Relaxed structures from a DFT study of an ordered alloy with Sn on 1 of 8 Ge sites in Ge (Fd-3m); neutral Ge7Sn cell of symmetry P-43m, in tension along [111]

They can include metastable forms, forms that only their symmetry keeps from distorting, and reference structures, such as a clean host or a free molecule. Many lattices were held, and may come from another functional.

The crystal with its guest (Ge7Sn), relaxed in r2SCAN with the lattice free:
{"group": "P-43m", "cell": {"a": 5.798}, "sites": [["Ge", "3c", 0, 0.5, 0.5], ["Ge", "4e", 0.2584, 0.2584, 0.7416], ["Sn", "1a", 0, 0, 0]]}

The crystal with its guest (Ge7Sn), relaxed in r2SCAN with its tensile strain held at 1% and its other strains free:
{"group": "R3m", "cell": {"a": 8.187, "c": 10.143}, "sites": [["Ge", "3a", 0, 0, 0.2582], ["Ge", "9b", 0.0109, 0.5055, 0.2466], ["Ge", "9b", 0.1668, 0.3336, 0.3336], ["Sn", "3a", 0, 0, 0.001]]}

The crystal with its guest (Ge7Sn), relaxed in r2SCAN with its tensile strain held at 2.5% and its other strains free:
{"group": "R3m", "cell": {"a": 8.171, "c": 10.294}, "sites": [["Ge", "3a", 0, 0, 0.2579], ["Ge", "9b", 0.0106, 0.5053, 0.2459], ["Ge", "9b", 0.1669, 0.3339, 0.334], ["Sn", "3a", 0, 0, 0.0024]]}

The crystal with its guest (Ge7Sn), relaxed in r2SCAN with its tensile strain held at 5% and its other strains free:
{"group": "R3m", "cell": {"a": 8.142, "c": 10.545}, "sites": [["Ge", "3a", 0, 0, 0.2577], ["Ge", "9b", 0.0097, 0.5048, 0.2447], ["Ge", "9b", 0.1673, 0.3346, 0.3345], ["Sn", "3a", 0, 0, 0.0048]]}

The crystal with its guest (Ge7Sn), relaxed in r2SCAN with its tensile strain held at 7.5% and its other strains free:
{"group": "R3m", "cell": {"a": 8.128, "c": 10.796}, "sites": [["Ge", "3a", 0, 0, 0.2573], ["Ge", "9b", 0.0092, 0.5046, 0.2441], ["Ge", "9b", 0.1675, 0.3351, 0.3347], ["Sn", "3a", 0, 0, 0.0062]]}

The crystal with its guest (Ge7Sn), relaxed in r2SCAN with its tensile strain held at 10% and its other strains free:
{"group": "R3m", "cell": {"a": 8.113, "c": 11.047}, "sites": [["Ge", "3a", 0, 0, 0.257], ["Ge", "9b", 0.009, 0.5045, 0.2438], ["Ge", "9b", 0.1676, 0.3353, 0.3347], ["Sn", "3a", 0, 0, 0.0075]]}

The crystal with its guest (Ge7Sn), relaxed in r2SCAN with its tensile strain held at 12.5% and its other strains free:
{"group": "R3m", "cell": {"a": 8.097, "c": 11.298}, "sites": [["Ge", "3a", 0, 0, 0.2568], ["Ge", "9b", 0.0085, 0.5043, 0.2437], ["Ge", "9b", 0.1679, 0.3359, 0.3345], ["Sn", "3a", 0, 0, 0.0088]]}

The crystal with its guest (Ge7Sn), relaxed in r2SCAN with its tensile strain held at 15% and its other strains free:
{"group": "R3m", "cell": {"a": 8.085, "c": 11.549}, "sites": [["Ge", "3a", 0, 0, 0.2565], ["Ge", "9b", 0.0086, 0.5043, 0.2442], ["Ge", "9b", 0.168, 0.336, 0.3338], ["Sn", "3a", 0, 0, 0.0094]]}

The crystal with its guest (Ge7Sn), relaxed in r2SCAN with its tensile strain held at 20% and its other strains free:
{"group": "R3m", "cell": {"a": 8.042, "c": 12.052}, "sites": [["Ge", "3a", 0, 0, 0.2564], ["Ge", "9b", 0.0084, 0.5042, 0.2459], ["Ge", "9b", 0.1682, 0.3365, 0.3316], ["Sn", "3a", 0, 0, 0.0113]]}

The crystal with its guest (Ge7Sn), relaxed in r2SCAN with its tensile strain held at 17.5% and its other strains free:
{"group": "R3m", "cell": {"a": 8.066, "c": 11.8}, "sites": [["Ge", "3a", 0, 0, 0.2562], ["Ge", "9b", 0.0086, 0.5043, 0.2451], ["Ge", "9b", 0.168, 0.3361, 0.3328], ["Sn", "3a", 0, 0, 0.0102]]}

The crystal with its guest (Ge7Sn), relaxed in PBEsol with the lattice free:
{"group": "P-43m", "cell": {"a": 5.79}, "sites": [["Ge", "3c", 0, 0.5, 0.5], ["Ge", "4e", 0.2584, 0.2584, 0.7416], ["Sn", "1a", 0, 0, 0]]}

The crystal with its guest (Ge7Sn), relaxed in PBEsol with its tensile strain held at 1% and its other strains free:
{"group": "R3m", "cell": {"a": 8.173, "c": 10.129}, "sites": [["Ge", "3a", 0, 0, 0.2582], ["Ge", "9b", 0.0109, 0.5055, 0.2465], ["Ge", "9b", 0.1668, 0.3336, 0.3337], ["Sn", "3a", 0, 0, 0.0012]]}

The crystal with its guest (Ge7Sn), relaxed in PBEsol with its tensile strain held at 2.5% and its other strains free:
{"group": "R3m", "cell": {"a": 8.154, "c": 10.28}, "sites": [["Ge", "3a", 0, 0, 0.2579], ["Ge", "9b", 0.0105, 0.5052, 0.2456], ["Ge", "9b", 0.167, 0.3339, 0.3342], ["Sn", "3a", 0, 0, 0.0028]]}

The crystal with its guest (Ge7Sn), relaxed in PBEsol with its tensile strain held at 5% and its other strains free:
{"group": "R3m", "cell": {"a": 8.13, "c": 10.531}, "sites": [["Ge", "3a", 0, 0, 0.2574], ["Ge", "9b", 0.0099, 0.5049, 0.2444], ["Ge", "9b", 0.1672, 0.3345, 0.3348], ["Sn", "3a", 0, 0, 0.0049]]}

The crystal with its guest (Ge7Sn), relaxed in PBEsol with its tensile strain held at 7.5% and its other strains free:
{"group": "R3m", "cell": {"a": 8.102, "c": 10.781}, "sites": [["Ge", "3a", 0, 0, 0.2571], ["Ge", "9b", 0.0093, 0.5047, 0.2436], ["Ge", "9b", 0.1675, 0.335, 0.3351], ["Sn", "3a", 0, 0, 0.0068]]}

The crystal with its guest (Ge7Sn), relaxed in PBEsol with its tensile strain held at 10% and its other strains free:
{"group": "R3m", "cell": {"a": 8.081, "c": 11.032}, "sites": [["Ge", "3a", 0, 0, 0.2569], ["Ge", "9b", 0.0089, 0.5044, 0.243], ["Ge", "9b", 0.1678, 0.3355, 0.3352], ["Sn", "3a", 0, 0, 0.0084]]}

The crystal with its guest (Ge7Sn), relaxed in PBEsol with its tensile strain held at 12.5% and its other strains free:
{"group": "R3m", "cell": {"a": 8.05, "c": 11.283}, "sites": [["Ge", "3a", 0, 0, 0.2567], ["Ge", "9b", 0.0085, 0.5042, 0.2426], ["Ge", "9b", 0.1681, 0.3361, 0.3352], ["Sn", "3a", 0, 0, 0.0099]]}

The crystal with its guest (Ge7Sn), relaxed in PBEsol with its tensile strain held at 15% and its other strains free:
{"group": "R3m", "cell": {"a": 8.039, "c": 11.534}, "sites": [["Ge", "3a", 0, 0, 0.2565], ["Ge", "9b", 0.0084, 0.5042, 0.2425], ["Ge", "9b", 0.1683, 0.3365, 0.335], ["Sn", "3a", 0, 0, 0.0109]]}

The crystal with its guest (Ge7Sn), relaxed in PBEsol with its tensile strain held at 20% and its other strains free:
{"group": "R3m", "cell": {"a": 7.965, "c": 12.035}, "sites": [["Ge", "3a", 0, 0, 0.2561], ["Ge", "9b", 0.0087, 0.5044, 0.2423], ["Ge", "9b", 0.1686, 0.3372, 0.3345], ["Sn", "3a", 0, 0, 0.0135]]}

The crystal with its guest (Ge7Sn), relaxed in PBEsol with its tensile strain held at 17.5% and its other strains free:
{"group": "R3m", "cell": {"a": 7.995, "c": 11.784}, "sites": [["Ge", "3a", 0, 0, 0.2562], ["Ge", "9b", 0.0088, 0.5044, 0.2424], ["Ge", "9b", 0.1684, 0.3367, 0.3348], ["Sn", "3a", 0, 0, 0.0122]]}

The crystal with its guest (Ge7Sn), relaxed in PBEsol with its tensile strain held at 22.5% and its other strains free:
{"group": "R3m", "cell": {"a": 7.931, "c": 12.286}, "sites": [["Ge", "3a", 0, 0, 0.256], ["Ge", "9b", 0.0086, 0.5043, 0.2428], ["Ge", "9b", 0.1687, 0.3375, 0.3336], ["Sn", "3a", 0, 0, 0.0148]]}

The crystal with its guest (Ge7Sn), relaxed in PBEsol with its tensile strain held at 25% and its other strains free:
{"group": "R3m", "cell": {"a": 7.898, "c": 12.536}, "sites": [["Ge", "3a", 0, 0, 0.2557], ["Ge", "9b", 0.0085, 0.5042, 0.2434], ["Ge", "9b", 0.1688, 0.3375, 0.3326], ["Sn", "3a", 0, 0, 0.0162]]}

The crystal with its guest (Ge7Sn), relaxed in RPBE with the lattice free:
{"group": "P-43m", "cell": {"a": 5.939}, "sites": [["Ge", "3c", 0, 0.5, 0.5], ["Ge", "4e", 0.2581, 0.2581, 0.7419], ["Sn", "1a", 0, 0, 0]]}

The crystal with its guest (Ge7Sn), relaxed in RPBE with its tensile strain held at 1% and its other strains free:
{"group": "R3m", "cell": {"a": 8.386, "c": 10.39}, "sites": [["Ge", "3a", 0, 0, 0.2577], ["Ge", "9b", 0.0106, 0.5053, 0.2467], ["Ge", "9b", 0.1667, 0.3335, 0.3337], ["Sn", "3a", 0, 0, 0.0009]]}

The crystal with its guest (Ge7Sn), relaxed in RPBE with its tensile strain held at 2.5% and its other strains free:
{"group": "R3m", "cell": {"a": 8.368, "c": 10.544}, "sites": [["Ge", "3a", 0, 0, 0.2574], ["Ge", "9b", 0.0102, 0.5051, 0.2459], ["Ge", "9b", 0.1669, 0.3337, 0.3342], ["Sn", "3a", 0, 0, 0.0023]]}

The crystal with its guest (Ge7Sn), relaxed in RPBE with its tensile strain held at 5% and its other strains free:
{"group": "R3m", "cell": {"a": 8.346, "c": 10.801}, "sites": [["Ge", "3a", 0, 0, 0.257], ["Ge", "9b", 0.0097, 0.5048, 0.245], ["Ge", "9b", 0.1671, 0.3343, 0.3346], ["Sn", "3a", 0, 0, 0.0043]]}

The crystal with its guest (Ge7Sn), relaxed in RPBE with its tensile strain held at 7.5% and its other strains free:
{"group": "R3m", "cell": {"a": 8.336, "c": 11.059}, "sites": [["Ge", "3a", 0, 0, 0.2566], ["Ge", "9b", 0.0093, 0.5047, 0.2445], ["Ge", "9b", 0.1673, 0.3346, 0.3347], ["Sn", "3a", 0, 0, 0.0056]]}

The crystal with its guest (Ge7Sn), relaxed in RPBE with its tensile strain held at 10% and its other strains free:
{"group": "R3m", "cell": {"a": 8.315, "c": 11.316}, "sites": [["Ge", "3a", 0, 0, 0.2565], ["Ge", "9b", 0.0089, 0.5044, 0.2441], ["Ge", "9b", 0.1676, 0.3351, 0.3348], ["Sn", "3a", 0, 0, 0.0071]]}

The crystal with its guest (Ge7Sn), relaxed in RPBE with its tensile strain held at 12.5% and its other strains free:
{"group": "R3m", "cell": {"a": 8.292, "c": 11.573}, "sites": [["Ge", "3a", 0, 0, 0.2563], ["Ge", "9b", 0.0088, 0.5044, 0.244], ["Ge", "9b", 0.1677, 0.3354, 0.3345], ["Sn", "3a", 0, 0, 0.0082]]}

The crystal with its guest (Ge7Sn), relaxed in RPBE with its tensile strain held at 15% and its other strains free:
{"group": "R3m", "cell": {"a": 8.278, "c": 11.83}, "sites": [["Ge", "3a", 0, 0, 0.2561], ["Ge", "9b", 0.009, 0.5045, 0.2443], ["Ge", "9b", 0.1678, 0.3357, 0.334], ["Sn", "3a", 0, 0, 0.009]]}

The crystal with its guest (Ge7Sn), relaxed in RPBE with its tensile strain held at 20% and its other strains free:
{"group": "R3m", "cell": {"a": 8.22, "c": 12.344}, "sites": [["Ge", "3a", 0, 0, 0.2561], ["Ge", "9b", 0.0093, 0.5047, 0.2458], ["Ge", "9b", 0.1681, 0.3362, 0.3319], ["Sn", "3a", 0, 0, 0.0107]]}

The crystal with its guest (Ge7Sn), relaxed in RPBE with its tensile strain held at 22.5% and its other strains free:
{"group": "R3m", "cell": {"a": 8.285, "c": 12.602}, "sites": [["Ge", "3a", 0, 0, 0.2569], ["Ge", "9b", 0.0086, 0.5043, 0.2517], ["Ge", "9b", 0.1682, 0.3364, 0.3263], ["Sn", "3a", 0, 0, 0.009]]}

The crystal with its guest (Ge7Sn), relaxed in RPBE with its tensile strain held at 17.5% and its other strains free:
{"group": "R3m", "cell": {"a": 8.258, "c": 12.087}, "sites": [["Ge", "3a", 0, 0, 0.2558], ["Ge", "9b", 0.0091, 0.5045, 0.2451], ["Ge", "9b", 0.168, 0.336, 0.333], ["Sn", "3a", 0, 0, 0.0099]]}

The crystal with its guest (Ge7Sn), relaxed in RPBE with its tensile strain held at 16.25% and its other strains free:
{"group": "R3m", "cell": {"a": 8.269, "c": 11.959}, "sites": [["Ge", "3a", 0, 0, 0.2559], ["Ge", "9b", 0.009, 0.5045, 0.2448], ["Ge", "9b", 0.1679, 0.3358, 0.3335], ["Sn", "3a", 0, 0, 0.0094]]}
